Relaxed surfaces of LaFe4Al8 (P1)

Miller indices refer to the conventional cell with roughly a = 6.8 Å, b = 6.8 Å, c = 6.8 Å, alpha = 97.9°, beta = 97.9°, gamma = 136.3°. A slab's termination, or an adsorbate's site, needn't be the most stable one. Unless it was free, the lattice is the bulk crystal's, which may come from another functional.

A (1-11) slab (32 Al, 16 Fe and 4 La atoms, net moment 0.3 μB), relaxed in r2SCAN with the first 26 atoms held:
52
Lattice="5.0022 0 0 -0.1364 8.9568 0 0 0 32.2912" pbc="T T F"
Fe 0.044 5.931 12.328
Al 2.458 7.01 12.303
La 0.136 0.114 12.355
Al 2.655 2.146 12.405
Al 0.076 3.281 12.413
Al 2.603 4.591 13.675
Al 2.617 0.235 14.44
Al 3.837 6.883 14.542
Fe 1.403 2.406 14.615
Fe 3.863 2.421 14.625
Fe 1.312 6.879 14.59
Al 0.167 4.611 14.778
Al 0.175 0.257 15.504
Fe 2.681 1.521 16.811
Al 0.092 2.599 16.787
La 2.636 4.66 16.838
Al 0.153 6.692 16.888
Al 2.576 7.827 16.896
Al 0.237 0.18 18.159
Al 0.115 4.781 18.923
Al 1.471 2.472 19.026
Fe 3.948 2.468 19.074
Fe 1.361 6.967 19.109
Fe 3.903 6.952 19.099
Al 2.803 0.2 19.262
Al 2.675 4.803 19.988
Al 0.044 2.369 7.72
La 2.536 4.487 7.73
Al 0.018 6.544 7.86
Al 2.518 7.705 8.048
Fe 2.701 1.366 8.165
Al 0.113 0.053 9.089
Al -0.004 4.645 9.864
Fe 3.804 2.35 10.119
Al 1.317 2.355 10.059
Fe 1.235 6.828 10.149
Fe 3.808 6.824 10.188
Al 2.69 0.058 10.371
Al 2.566 4.669 10.975
La 0.276 0.236 21.277
Fe 0.227 6.067 21.293
Al 2.66 7.123 21.299
Al 2.768 2.28 21.363
Al 0.17 3.438 21.355
Al 2.682 4.73 22.821
Fe 1.427 2.506 23.433
Fe 1.365 6.988 23.417
Al 2.714 0.326 23.543
Fe 4.01 2.517 23.531
Al 3.932 7.008 23.711
Al 0.248 4.709 23.834
Al 0.255 0.435 24.386

A (1-11) slab (32 Al, 16 Fe and 4 La atoms, net moment 0.5 μB), relaxed in r2SCAN with the first 26 atoms held:
52
Lattice="5.0022 0 0 -0.1364 8.9568 0 0 0 32.3108" pbc="T T F"
Al 2.603 4.591 12.303
Al 2.617 0.235 13.067
Fe 1.403 2.406 13.243
Fe 1.312 6.879 13.218
Al 3.837 6.883 13.17
Fe 3.863 2.421 13.253
Al 0.167 4.611 13.406
Al 0.175 0.257 14.132
Fe 2.681 1.521 15.439
Al 0.092 2.599 15.415
La 2.636 4.66 15.466
Al 0.153 6.692 15.516
Al 2.576 7.827 15.524
Al 0.237 0.18 16.787
Al 0.115 4.781 17.551
Al 1.471 2.472 17.654
Fe 3.948 2.468 17.702
Fe 1.361 6.967 17.737
Fe 3.903 6.952 17.727
Al 2.803 0.2 17.89
Al 2.675 4.803 18.616
La 0.271 0.249 19.95
Fe 0.178 6.066 19.922
Al 2.593 7.145 19.898
Al 2.789 2.281 19.999
Al 0.211 3.416 20.007
Al -0.024 8.901 7.901
Al -0.002 4.665 8.511
Al 1.31 2.322 8.556
Al 2.668 0.048 8.753
Fe 3.859 2.334 8.816
Fe 1.212 6.833 8.807
Fe 3.843 6.838 8.929
Al 2.559 4.651 9.481
Al 2.439 6.987 10.948
La 0.122 0.116 11.021
Al 2.627 2.158 10.997
Al 0.089 3.294 11.011
Fe 0.034 5.923 10.971
Al 2.703 4.717 21.32
Al 2.732 0.321 21.935
Fe 1.431 6.993 22.134
Al 3.968 6.977 22.145
Fe 1.51 2.525 22.178
Fe 4.004 2.531 22.218
Al 0.286 4.728 22.478
Al 0.304 0.357 23.201
Fe 2.79 1.643 24.094
Al 2.67 7.992 24.341
Al 0.281 2.707 24.465
Al 0.259 6.799 24.515
La 2.76 4.77 24.58

A (-111) slab (32 Al, 16 Fe and 4 La atoms, net moment 0.8 μB), relaxed in r2SCAN with the first 26 atoms held:
52
Lattice="5.0022 0 0 -0.1345 8.9678 0 0 0 32.2609" pbc="T T F"
Al 2.398 1.928 12.302
Al 4.834 3.031 12.298
La 4.733 8.835 12.32
Al 4.771 5.684 12.415
Al 2.211 6.749 12.409
Fe 2.275 4.359 13.659
Al 2.249 8.755 14.35
Al 1.066 2.13 14.577
Fe 3.543 2.082 14.572
Fe 0.997 6.541 14.577
Fe 3.458 6.531 14.592
Al 4.689 4.367 14.737
Al 4.673 8.73 15.485
La 2.231 4.284 16.798
Al 4.764 6.345 16.779
Al 2.197 7.448 16.776
Al 2.269 1.133 16.893
Al 4.711 2.198 16.887
Fe 4.641 8.775 18.137
Al 4.75 4.204 18.828
Fe 0.906 6.498 19.05
Fe 0.956 1.979 19.07
Fe 3.497 1.989 19.055
Al 3.432 6.546 19.055
Al 2.053 8.783 19.215
Al 2.171 4.179 19.963
La 2.411 4.455 7.729
Al -0.012 6.554 7.845
Al 4.917 2.333 7.879
Al 2.422 7.653 7.894
Al 2.398 1.296 8.011
Fe 4.794 0.071 9.2
Al 4.922 4.336 9.77
Fe 3.655 2.131 10.128
Al 3.608 6.676 10.096
Fe 1.086 2.124 10.166
Fe 1.095 6.571 10.164
Al 2.145 8.908 10.293
Al 2.33 4.306 10.963
La 4.592 8.696 21.21
Al 2.234 1.799 21.299
Al 4.699 2.887 21.29
Al 4.648 5.529 21.361
Al 2.079 6.627 21.367
Fe 2.308 4.233 22.651
Fe 3.485 2.018 23.441
Al 2.118 8.689 23.428
Fe 3.369 6.418 23.474
Fe 0.815 6.521 23.491
Al 0.995 2.051 23.734
Al 4.659 4.297 23.803
Al 4.565 8.621 24.321

A (1-10) slab (32 Al, 16 Fe and 4 La atoms), relaxed in r2SCAN with the first 22 atoms held:
52
Lattice="5.0022 0 0 -0.2709 12.5788 0 0 0 26.9554" pbc="T T F"
Fe 1.092 6.276 11.082
Fe 3.634 6.272 11.064
Fe 0.997 12.562 11.064
Fe 3.458 12.565 11.082
Al 2.468 2.185 11.963
Fe 4.912 4.086 11.973
Al -0.169 8.474 11.963
Fe 2.275 10.375 11.973
Al 2.324 4.86 12.725
Al 4.689 11.149 12.725
Al 0.032 1.413 12.751
Al 2.398 7.702 12.751
Fe 1.177 3.138 14.235
Al 3.702 3.175 14.205
La -0.135 6.268 14.23
Fe 3.543 9.427 14.235
Al 1.066 9.464 14.205
La 2.231 12.558 14.23
Al 0.018 1.368 15.713
Al 2.384 7.658 15.713
Al 2.346 4.867 15.778
Al 4.711 11.156 15.778
Al 1.188 3.134 7.73
Al 3.553 9.424 7.73
La 2.372 6.276 7.783
La -0.264 12.565 7.783
Fe 3.678 3.183 8.094
Fe 1.041 9.472 8.094
Al 2.495 1.35 9.322
Al -0.141 7.64 9.322
Al 4.89 4.894 9.392
Al 2.253 11.183 9.392
Al 4.953 2.137 10.137
Al 2.402 4.156 10.136
Al 2.317 8.427 10.137
Al 4.768 10.445 10.136
Al 2.435 2.191 16.482
Al -0.068 4.095 16.505
Al 4.8 8.48 16.482
Al 2.297 10.384 16.505
Fe 1.209 0.003 17.465
Fe 1.084 6.263 17.502
Fe 3.575 6.292 17.465
Fe 3.45 12.552 17.502
Fe 2.04 4.073 18.281
Fe 4.406 10.363 18.281
Al 0.027 2.128 18.402
Al 2.393 8.417 18.402
Al 2.499 1.547 19.028
Al 4.594 4.753 19.037
Al -0.138 7.837 19.028
Al 1.957 11.042 19.037

A (10-1) slab (48 Al, 24 Fe and 6 La atoms), relaxed in r2SCAN with the first 26 atoms held:
78
Lattice="8.9688 0 0 -0.2078 10.191 0 0 0 27.6283" pbc="T T F"
Al 7.605 2.647 12.215
Al 3.016 7.742 12.215
Al 2.209 0.153 12.276
Fe 6.767 0.155 12.274
Al 1.289 2.739 12.291
La 4.453 2.726 12.269
Al 6.59 5.249 12.276
Fe 2.178 5.25 12.274
La -0.135 7.822 12.269
Al 5.67 7.834 12.291
Al -0.017 4.836 13.512
Al 4.363 9.931 13.512
Fe -0.001 0.367 13.806
Fe 4.379 5.463 13.806
Al 6.576 1.479 14.378
Fe 2.225 4.063 14.429
Al 1.988 6.575 14.378
Fe 6.606 9.158 14.429
Al 2.431 1.519 14.53
Fe 6.675 4.072 14.454
Al 6.811 6.614 14.53
Fe 2.086 9.167 14.454
Al 0.044 2.682 15.099
Al 4.425 7.778 15.099
Al 4.407 3.363 15.413
Al 8.788 8.459 15.413
La 0.012 0.09 7.718
La 4.392 5.185 7.718
Al 2.085 2.551 7.808
Al 6.465 7.646 7.808
Al 7.593 5.049 7.934
Al 3.005 10.144 7.934
Al 5.834 0.039 7.995
Fe 6.847 2.543 8.005
Al 1.245 5.134 7.995
Fe 2.259 7.639 8.005
Al 4.482 2.201 9.009
Al -0.106 7.296 9.009
Fe -0.053 2.759 9.456
Fe 4.327 7.855 9.456
Al 6.446 3.914 9.988
Al 1.858 9.01 9.988
Fe 2.201 1.381 10.098
Fe 6.748 1.398 10.073
Al 2.388 3.911 10.098
Fe 2.159 6.494 10.073
Fe 6.582 6.477 10.098
Al 6.769 9.007 10.098
Al 4.55 0.02 10.652
Al -0.038 5.116 10.652
Al 8.915 0.639 10.985
Al 4.327 5.735 10.985
La 4.52 0.325 16.607
Al 7.666 0.254 16.625
Al 3.078 5.349 16.625
La -0.068 5.42 16.607
Al 1.354 0.368 16.67
Fe 2.234 2.867 16.688
Al 6.683 2.897 16.675
Al 5.735 5.463 16.67
Al 2.095 7.993 16.675
Fe 6.614 7.962 16.688
Al 0.057 2.626 18.076
Fe 4.424 3.071 18.146
Al 4.437 7.721 18.076
Fe -0.164 8.166 18.146
Fe 2.347 1.652 18.76
Fe 6.772 1.655 18.78
Fe 6.727 6.748 18.76
Fe 2.184 6.751 18.78
Al 2.101 4.199 18.922
Al 6.482 9.295 18.922
Al 6.82 4.199 19.054
Al 2.232 9.294 19.054
Al 0.057 0.349 19.19
Al 4.437 5.444 19.19
Al 4.577 0.973 19.616
Al -0.012 6.069 19.616

A (01-1) slab (48 Al, 24 Fe and 6 La atoms), relaxed in r2SCAN with the first 26 atoms held:
78
Lattice="8.9578 0 0 0.2091 10.2015 0 0 0 27.6033" pbc="T T F"
Al 8.982 4.796 12.216
Al 4.608 9.897 12.216
Al 0.045 0.361 12.511
Al 4.628 5.462 12.511
Al 2.388 1.51 13.082
Al 6.972 6.611 13.082
Al 6.48 1.541 13.238
Fe 2.275 4.068 13.163
Fe 6.758 4.079 13.195
Al 2.105 6.642 13.238
Fe 2.384 9.18 13.195
Fe 6.858 9.169 13.163
Al 8.925 2.665 13.831
Al 4.55 7.766 13.831
Al 4.569 3.362 14.149
Al 0.195 8.462 14.149
Fe 1.27 0.306 15.353
La 4.41 0.328 15.37
Al 7.577 0.384 15.387
Al 2.24 2.822 15.36
Fe 6.736 2.915 15.363
Fe 5.854 5.406 15.353
La 8.994 5.429 15.37
Al 3.203 5.485 15.387
Al 6.824 7.923 15.36
Fe 2.362 8.015 15.363
Al 4.543 2.246 7.944
Al 0.169 7.347 7.944
Al 9.001 2.678 8.416
Al 4.627 7.779 8.416
Al 2.424 3.964 8.556
Al 7.007 9.065 8.556
Al 6.623 3.939 8.709
Al 2.248 9.04 8.709
Fe 6.708 1.406 8.874
Fe 2.333 6.506 8.874
Fe 2.281 1.516 8.956
Fe 6.864 6.617 8.956
Al 4.418 0.029 9.386
Al 9.002 5.13 9.386
Al 0.054 0.49 9.615
Al 4.637 5.591 9.615
Fe 2.203 0.191 10.947
Fe 6.786 5.292 10.947
Al 6.69 0.075 10.96
Fe 1.331 2.669 10.98
La 4.492 2.72 11.027
Al 7.652 2.763 10.986
Al 2.315 5.176 10.96
Fe 5.915 7.77 10.98
La 9.075 7.821 11.027
Al 3.278 7.864 10.986
Al 8.901 2.415 16.652
Al 4.526 7.516 16.652
Al 4.551 3.041 16.933
Al 0.177 8.141 16.933
Fe 2.171 1.679 17.535
Al 6.95 4.251 17.501
Fe 6.754 6.78 17.535
Al 2.576 9.352 17.501
Fe 6.685 1.674 17.586
Al 1.938 4.228 17.638
Fe 2.311 6.775 17.586
Al 6.522 9.329 17.638
Al 8.879 0.254 18.26
Al 4.504 5.355 18.26
Al 4.426 0.891 18.623
Al 9.01 5.992 18.623
Fe 5.753 2.992 19.396
Fe 1.378 8.093 19.396
Al 3.158 3.07 19.645
Al 7.741 8.171 19.645
Fe 6.691 0.543 19.685
Fe 2.317 5.644 19.685
Al 2.073 0.408 19.868
La 8.89 2.974 19.926
Al 6.656 5.509 19.868
La 4.516 8.075 19.926
